Relaxed structures: Cmcm LaRh(010) on Pm-3m LaAlO3(110)

4 cells of LaRh(010) on 3 of LaAlO3(110), with [100] along [001]; the film is strained by −2.3% and −4.8% in the plane and +5.5% along its normal. The learned potential PET-MAD placed the film on the substrate, for up to three pairs of terminations. DFT then relaxed up to 6 Å on each side of the interface, with the rest of the substrate held and the rest of the film rigid, and the same atoms of each slab alone.

The strained slab of Cmcm LaRh(010) alone (16 La and 16 Rh atoms), relaxed in r2SCAN+rVV10:
32
Lattice="3.7748 0 0 0 16.0153 0 0 0 22.4" pbc="T T F"
La 1.901 2.957 6.508
La 1.902 6.961 6.507
La 1.901 10.965 6.507
La 1.901 14.969 6.508
Rh 0.012 0.954 7.192
Rh 0.013 4.957 7.192
Rh 0.013 8.961 7.191
Rh 0.013 12.965 7.192
Rh 0.015 2.955 9.19
Rh 0.015 6.96 9.189
Rh 0.014 10.963 9.189
Rh 0.015 14.967 9.19
La 1.902 0.954 9.835
La 1.903 4.958 9.835
La 1.902 8.962 9.835
La 1.902 12.966 9.835
La 0.016 2.956 12.531
La 0.016 6.96 12.531
La 0.016 10.964 12.531
La 0.016 14.968 12.531
Rh 1.905 0.952 13.088
Rh 1.905 4.956 13.088
Rh 1.905 8.96 13.088
Rh 1.905 12.964 13.088
Rh 1.9 2.954 15.177
Rh 1.9 6.958 15.177
Rh 1.9 10.962 15.177
Rh 1.9 14.966 15.177
La 0.018 0.954 15.783
La 0.018 4.958 15.783
La 0.018 8.962 15.783
La 0.018 12.966 15.783
